Relaxed point defects in AgHg2AlS4 (I-42m)

Each is one defect in a periodic cell, named by the atoms that it adds and removes. Nearby atoms may have rearranged, and its site needn't be the most stable one. Unless it was free, the lattice is the bulk crystal's, which may come from another functional.

One Al vacancy (Ag6Al5Hg12S24, charge -1), relaxed in r2SCAN:
47
Lattice="2.9183 -8.7549 -5.5279 2.9183 8.7549 -5.5279 8.7549 -2.9183 5.5279" pbc="T T T"
Hg 5.806 2.787 -8.418
Hg 5.859 -2.817 -8.275
S 6.586 0.754 -7.004
S 10.245 -1.316 -6.889
S 5.128 -0.71 -6.947
S 4.539 4.407 -6.834
S 7.148 -4.406 -6.687
Al 5.791 -5.769 -5.51
Ag 8.794 -2.871 -5.335
Ag 2.983 2.957 -5.284
S 12.929 -1.346 -4.459
S 7.19 -1.256 -4.37
S 4.501 7.096 -4.444
S 7.123 -7.143 -4.28
S 10.285 1.242 -4.268
S 4.589 1.321 -4.335
S 7.093 4.423 -4.251
S 4.523 -4.475 -4.169
S 10.418 -4.473 -4.236
Hg 5.703 -8.753 -2.895
Hg 8.721 -5.769 -2.823
Hg 6 -2.683 -2.822
Hg 3.111 0.17 -2.796
Hg 11.692 2.825 -2.792
Hg 11.763 -2.889 -2.725
Hg 8.618 -0.23 -2.697
Hg 5.588 2.792 -2.681
S 10.024 -7.436 -1.346
S 4.267 -1.611 -1.257
S 10.068 4.225 -1.328
S 7.469 -4.209 -1.241
S 10.206 -1.559 -1.166
S 1.587 1.6 -1.208
S 7.446 1.609 -1.227
Al 8.66 -8.747 -0.111
Al 2.964 -2.997 -0.08
Al 8.849 -2.928 0.008
Ag 5.831 0.02 -0.037
Al 8.775 2.929 -0.003
Ag 11.311 -6.2 0.409
Ag 6.134 -5.552 0.41
S 7.459 -1.602 1.224
S 10.137 -4.218 1.337
S 10.1 1.654 1.321
Hg 5.771 -2.909 2.691
Hg 8.797 -0.051 2.753
Ag 8.723 -2.965 5.439

One Al vacancy (Ag6Al5Hg12S24, charge +1), loosely relaxed in r2SCAN:
47
Lattice="2.9183 -8.7549 -5.5279 2.9183 8.7549 -5.5279 8.7549 -2.9183 5.5279" pbc="T T T"
Hg 8.82 -0.168 -8.322
S 7.299 -4.616 -6.789
S 6.868 1.35 -6.831
S 4.485 4.496 -6.836
S 10.26 -1.44 -6.731
S 5.147 0.44 -6.15
Al 5.809 -5.858 -5.596
Al 11.608 -0.029 -5.576
Ag 8.587 2.708 -5.423
Ag 8.66 -2.974 -5.304
S 4.488 1.512 -4.466
S 4.621 -4.35 -4.421
S 7.119 -1.311 -4.326
S 13.046 -1.289 -4.34
S 10.286 1.228 -4.253
S 7.132 4.527 -4.342
S 4.437 7.159 -4.334
S 7.062 -7.163 -4.219
S 10.382 -4.476 -4.203
Hg 3.25 5.326 -3.085
Hg 3.066 -5.616 -2.92
Hg 11.404 -2.486 -2.943
Hg 3.169 -0.119 -2.874
Hg 8.742 -5.799 -2.814
Hg 6.263 -2.926 -2.75
Hg 8.618 -0.223 -2.762
Hg 6.115 2.813 -2.775
Hg 11.604 2.855 -2.825
Hg 8.713 5.827 -2.794
S 10.003 -7.535 -1.373
S 4.339 -1.671 -1.305
S 1.702 1.477 -1.349
S 10.075 4.245 -1.279
S 7.465 1.516 -1.152
S 7.391 -4.442 -1.109
S 10.091 -1.578 -1.084
Al 2.896 -2.89 -0.096
Al 8.74 -3.024 0.033
Ag 5.708 0.032 0.009
Al 8.759 2.963 0.017
Ag 11.56 0.242 0.115
Ag 11.292 -6.212 0.28
S 7.369 -1.64 1.181
S 10.132 -4.275 1.282
S 9.912 1.603 1.4
Hg 8.693 -0.265 2.833
Ag 8.737 -2.879 5.418

One Al vacancy (Ag6Al5Hg12S24, charge +3), loosely relaxed in r2SCAN:
47
Lattice="2.9183 -8.7549 -5.5279 2.9183 8.7549 -5.5279 8.7549 -2.9183 5.5279" pbc="T T T"
S 10.285 -1.464 -6.845
S 4.403 4.514 -6.816
S 7.061 -4.346 -6.648
S 6.049 -0.846 -5.7
Al 11.614 -0.08 -5.656
Al 5.74 -5.835 -5.56
S 5.896 1.116 -5.535
Ag 8.871 -2.98 -5.419
S 7.159 -7.116 -4.356
S 12.907 -1.453 -4.363
S 10.322 1.285 -4.396
S 4.464 7.153 -4.365
S 10.324 -4.642 -4.281
S 7.033 4.426 -4.297
S 4.466 -4.525 -4.24
S 7.27 -1.556 -4.129
S 4.374 1.59 -4.135
Hg 6.235 -9.045 -3.151
Hg 2.485 -5.58 -3.095
Hg 3.132 5.442 -3.121
Hg 11.105 -2.694 -3.041
Hg 8.755 5.686 -2.891
Hg 2.935 -0.143 -2.777
Hg 8.704 0.179 -2.824
Hg 8.721 -5.932 -2.742
Hg 5.781 -3.061 -2.629
Hg 5.776 3.029 -2.479
S 10.055 -7.539 -1.342
S 7.514 -4.285 -1.276
S 1.622 1.531 -1.304
S 10.125 4.251 -1.293
S 4.277 -1.604 -1.241
S 10.091 -1.448 -1.23
S 7.407 1.598 -1.239
Al 2.899 -2.951 -0.085
Al 8.79 -2.885 -0.065
Al 8.806 2.925 -0.057
Ag 5.841 0.006 0.002
Ag 11.583 0.147 0.098
Ag 11.363 -6.162 0.255
Ag 6.066 -5.521 0.353
S 10.138 -4.23 1.16
S 7.373 -1.643 1.173
S 9.924 1.558 1.323
Hg 8.701 -5.79 2.627
Hg 8.688 -0.232 2.778
Ag 8.756 -2.896 5.439

One Al vacancy (Ag6Al5Hg12S24, atomic moments summing to 0.7 μB), relaxed in r2SCAN:
47
Lattice="2.9183 -8.7549 -5.5279 2.9183 8.7549 -5.5279 8.7549 -2.9183 5.5279" pbc="T T T"
Hg 5.83 2.785 -8.42
Hg 5.833 -2.795 -8.317
S 5.127 -0.712 -6.955
S 6.588 0.749 -7.011
S 10.22 -1.305 -6.859
S 4.547 4.389 -6.814
S 7.144 -4.392 -6.698
Al 5.803 -5.773 -5.505
Ag 8.751 -2.852 -5.398
Ag 3.013 2.919 -5.348
S 12.937 -1.337 -4.453
S 4.505 7.105 -4.457
S 7.162 -1.224 -4.352
S 7.134 -7.151 -4.286
S 10.39 -4.468 -4.253
S 4.623 1.292 -4.324
S 4.53 -4.469 -4.177
S 10.28 1.251 -4.249
S 7.103 4.422 -4.249
Hg 5.699 -8.74 -2.915
Hg 8.723 -5.789 -2.816
Hg 11.778 -2.911 -2.763
Hg 5.992 -2.709 -2.806
Hg 3.087 0.163 -2.784
Hg 11.686 2.825 -2.766
Hg 8.682 5.837 -2.792
Hg 8.649 -0.214 -2.679
Hg 5.62 2.816 -2.677
S 10.019 -7.434 -1.333
S 7.473 -4.201 -1.251
S 4.267 -1.611 -1.276
S 10.077 4.23 -1.305
S 10.214 -1.578 -1.156
S 1.601 1.611 -1.227
S 7.442 1.599 -1.234
Al 8.658 -8.74 -0.091
Al 2.97 -2.995 -0.072
Al 8.831 -2.927 0.033
Ag 5.834 0.007 -0.029
Al 8.775 2.926 0
Ag 11.313 -6.194 0.414
Ag 6.146 -5.545 0.4
S 7.433 -1.608 1.242
S 10.132 -4.221 1.35
S 10.103 1.624 1.305
Hg 8.765 -0.045 2.757
Ag 8.733 -2.935 5.433

One Al vacancy (Ag6Al5Hg12S24, charge +2, atomic moments summing to 0.7 μB), loosely relaxed in r2SCAN:
47
Lattice="2.9183 -8.7549 -5.5279 2.9183 8.7549 -5.5279 8.7549 -2.9183 5.5279" pbc="T T T"
S 7.174 -4.545 -6.777
S 10.295 -1.424 -6.755
S 4.457 4.566 -6.821
S 6.937 1.388 -6.713
S 5.542 0.308 -5.708
Al 5.783 -5.86 -5.55
Al 11.618 -0.025 -5.553
Ag 8.809 -3.079 -5.48
Ag 8.67 2.825 -5.494
S 7.306 -1.477 -4.352
S 4.54 1.514 -4.355
S 7.125 -7.157 -4.269
S 4.552 -4.491 -4.255
S 12.944 -1.375 -4.288
S 10.283 1.275 -4.287
S 7.157 4.563 -4.335
S 4.446 7.19 -4.344
S 10.325 -4.658 -4.246
Hg 11.178 -2.69 -3.062
Hg 3.201 5.392 -3.135
Hg 6.045 -8.964 -2.924
Hg 2.803 -5.72 -2.869
Hg 6.03 -2.868 -2.79
Hg 2.941 -0.1 -2.779
Hg 8.58 -0.07 -2.796
Hg 8.666 -5.855 -2.678
Hg 6.05 2.992 -2.703
S 10.029 -7.524 -1.324
S 4.314 -1.594 -1.304
S 1.623 1.531 -1.305
S 10.099 4.252 -1.274
S 7.387 -4.318 -1.17
S 10.106 -1.548 -1.182
S 7.434 1.548 -1.213
Al 2.917 -2.872 -0.086
Al 8.77 -2.959 -0.021
Ag 5.78 0.02 0.011
Ag 11.643 0.118 -0.008
Al 8.805 2.906 -0.031
Ag 11.353 -6.246 0.335
S 10.148 -4.267 1.199
S 7.401 -1.618 1.173
S 9.983 1.516 1.289
Hg 8.674 -5.838 2.651
Hg 5.863 -2.922 2.724
Hg 8.685 -0.184 2.791
Ag 8.705 -2.857 5.458

One Al vacancy (Ag12Al11Hg24S48, charge -3), relaxed in r2SCAN:
95
Lattice="-8.7549 -8.7549 -5.5279 8.7549 -8.7549 -5.5279 5.8366 -5.8366 11.0558" pbc="T T T"
Ag 0.006 -17.502 -10.922
Hg 0.163 -14.759 -8.205
S -1.293 -13.026 -6.796
S 4.512 -13.006 -6.796
S 1.306 -16.23 -6.649
Ag 2.889 -14.623 -5.623
Al 5.846 -11.674 -5.551
Al 0.009 -11.69 -5.531
Ag -2.919 -8.814 -5.544
Ag 2.891 -8.734 -5.51
Ag 2.894 -20.373 -5.416
Ag -2.864 -14.641 -5.408
S 1.289 -18.766 -4.417
S -1.251 -16.233 -4.417
S 4.514 -16.198 -4.262
S -4.487 -13.016 -4.302
S 1.318 -13.011 -4.262
S 7.192 -13.001 -4.313
S -1.334 -10.365 -4.275
S 4.512 -10.328 -4.319
S -4.511 -7.2 -4.331
S 1.307 -7.159 -4.26
S 7.138 -7.145 -4.221
Hg 2.791 -17.667 -2.858
Hg -0.132 -14.744 -2.852
Hg 5.807 -14.568 -2.826
Hg 2.943 -11.708 -2.832
Hg -0.007 -8.791 -2.755
Hg -2.974 -5.91 -2.776
Hg 3.01 -5.887 -2.772
Hg -2.938 -11.699 -2.71
Hg 8.619 -11.54 -2.671
Hg 5.988 -8.95 -2.667
Hg -5.978 -8.632 -2.67
S 1.628 -15.887 -1.289
S 7.43 -15.888 -1.257
S -4.235 -10.067 -1.273
S 1.613 -10.098 -1.262
S 4.276 -7.453 -1.275
S 1.62 -4.254 -1.292
S 4.256 -19.054 -1.201
S -1.567 -13.265 -1.221
S 4.268 -13.241 -1.233
S -1.571 -7.42 -1.241
S 7.517 -10.026 -1.119
Ag -0.014 -17.489 -0.156
Ag 5.902 -11.624 -0.131
Al 2.936 -20.43 0.022
Ag 5.832 -17.424 0.021
Al -2.923 -14.579 0.018
Al 2.915 -14.582 -0.005
Al 8.781 -14.573 0
Ag 0.026 -11.666 -0.005
Al -2.92 -8.756 0.003
Al 2.937 -8.753 -0.012
Ag 0.043 -5.815 -0.012
Al 2.918 -2.919 -0.004
S 1.567 -19.061 1.207
S 7.402 -19.095 1.203
S -1.576 -15.929 1.24
S 4.283 -10.047 1.25
S 1.613 -7.408 1.241
S 4.242 -15.878 1.29
S 10.093 -15.927 1.264
S -4.248 -13.249 1.273
S 1.606 -13.245 1.271
S 7.472 -13.235 1.258
S -1.572 -10.086 1.256
S 1.616 -1.621 1.273
Hg 8.714 -17.55 2.742
Hg 5.912 -14.528 2.736
Hg 3.008 -11.619 2.731
Hg 8.903 -11.481 2.671
Hg 5.988 -8.56 2.668
Hg 2.98 -17.59 2.766
Hg 0.002 -14.585 2.769
Hg 11.625 -14.539 2.798
Hg -2.951 -11.621 2.8
Hg 0.004 -8.701 2.756
Hg 2.94 -5.801 2.81
S 1.334 -16.21 4.241
S 7.12 -10.361 4.235
S 1.335 -10.337 4.246
S 7.173 -16.179 4.276
S -1.341 -13.004 4.28
S 4.496 -13.022 4.29
S 10.314 -12.974 4.31
S 4.506 -7.175 4.311
S 1.336 -4.495 4.263
Al 0.01 -11.661 5.503
Al 5.832 -11.666 5.519
Ag 2.921 -8.773 5.536
S 4.492 -10.365 6.801
Hg 5.83 -8.75 8.294
S 4.261 -7.399 9.805

One Al vacancy (Ag12Al11Hg24S48, charge -2, atomic moments summing to 0.7 μB), relaxed in r2SCAN:
95
Lattice="-8.7549 -8.7549 -5.5279 8.7549 -8.7549 -5.5279 5.8366 -5.8366 11.0558" pbc="T T T"
Ag 0.008 -17.493 -10.984
S -1.584 -15.896 -9.751
Hg 0.204 -14.713 -8.234
S -1.285 -13.035 -6.794
S 4.503 -13 -6.797
S 1.271 -16.234 -6.65
Ag 2.887 -14.637 -5.624
Ag 2.873 -20.371 -5.478
Al -5.832 -11.661 -5.522
Al 0.012 -11.685 -5.535
Al 5.833 -11.664 -5.541
Ag -2.814 -14.661 -5.447
S 1.272 -18.772 -4.433
S -1.22 -16.266 -4.415
S 4.469 -16.21 -4.278
S -4.473 -13.017 -4.314
S 1.318 -13.029 -4.28
S 7.169 -13.007 -4.311
S -1.322 -10.35 -4.28
S 4.51 -10.321 -4.295
S -4.507 -7.186 -4.31
S 1.334 -7.142 -4.272
Hg 2.766 -17.704 -2.827
Hg -0.171 -14.717 -2.84
Hg 5.784 -14.602 -2.821
Hg 2.911 -11.698 -2.817
Hg 0.006 -8.749 -2.773
Hg 2.982 -5.853 -2.75
Hg -2.931 -5.849 -2.798
Hg -2.945 -11.658 -2.745
Hg 8.566 -11.525 -2.714
Hg 5.98 -8.902 -2.684
Hg -5.997 -8.607 -2.697
S 1.611 -15.894 -1.309
S 7.427 -15.89 -1.272
S -4.268 -10.058 -1.278
S 1.611 -10.074 -1.266
S -1.587 -7.418 -1.257
S 4.291 -7.431 -1.258
S 1.606 -4.242 -1.268
S 4.259 -19.073 -1.226
S -1.574 -13.24 -1.238
S 4.269 -13.238 -1.247
S 7.509 -10.004 -1.124
Ag 0.013 -17.503 -0.09
Ag 5.88 -11.585 -0.101
Al 2.943 -20.435 0.026
Ag 5.835 -17.463 -0.006
Al -2.919 -14.57 -0.002
Al 2.916 -14.595 -0.029
Al 8.762 -14.551 -0.021
Ag 0.024 -11.651 -0.012
Al -2.938 -8.75 -0.01
Al 2.946 -8.741 -0.008
Ag 0.014 -5.828 -0.014
S 1.586 -19.071 1.233
S 7.428 -19.076 1.202
S -1.577 -15.919 1.229
S 10.09 -15.897 1.238
S -4.253 -13.238 1.247
S 1.601 -13.25 1.242
S 7.45 -13.211 1.235
S -1.585 -10.076 1.24
S 1.605 -7.407 1.241
S 4.242 -15.902 1.263
S 4.293 -10.034 1.256
S 1.607 -1.609 1.28
Hg 8.745 -17.5 2.74
Hg 5.881 -14.544 2.709
Hg 2.982 -11.643 2.709
Hg 8.898 -11.51 2.67
Hg -0.002 -8.726 2.749
Hg 5.979 -8.543 2.688
Hg 2.967 -17.559 2.786
Hg 0.014 -14.595 2.752
Hg 11.65 -14.542 2.788
Hg -2.926 -11.653 2.782
Hg 2.912 -5.78 2.781
S 1.352 -10.335 4.239
S 7.15 -10.341 4.223
S 1.311 -4.461 4.243
S 1.346 -16.187 4.261
S 7.163 -16.165 4.262
S -1.321 -13.003 4.272
S 4.513 -13.003 4.267
S 10.327 -12.974 4.297
S 4.501 -7.151 4.285
Ag 2.939 -14.601 5.514
Ag 8.745 -14.574 5.521
Al 0.025 -11.658 5.503
Al 5.854 -11.653 5.499
Ag 2.912 -8.744 5.516
S 4.512 -10.332 6.768
Hg 5.843 -8.736 8.293
S 4.255 -7.4 9.804
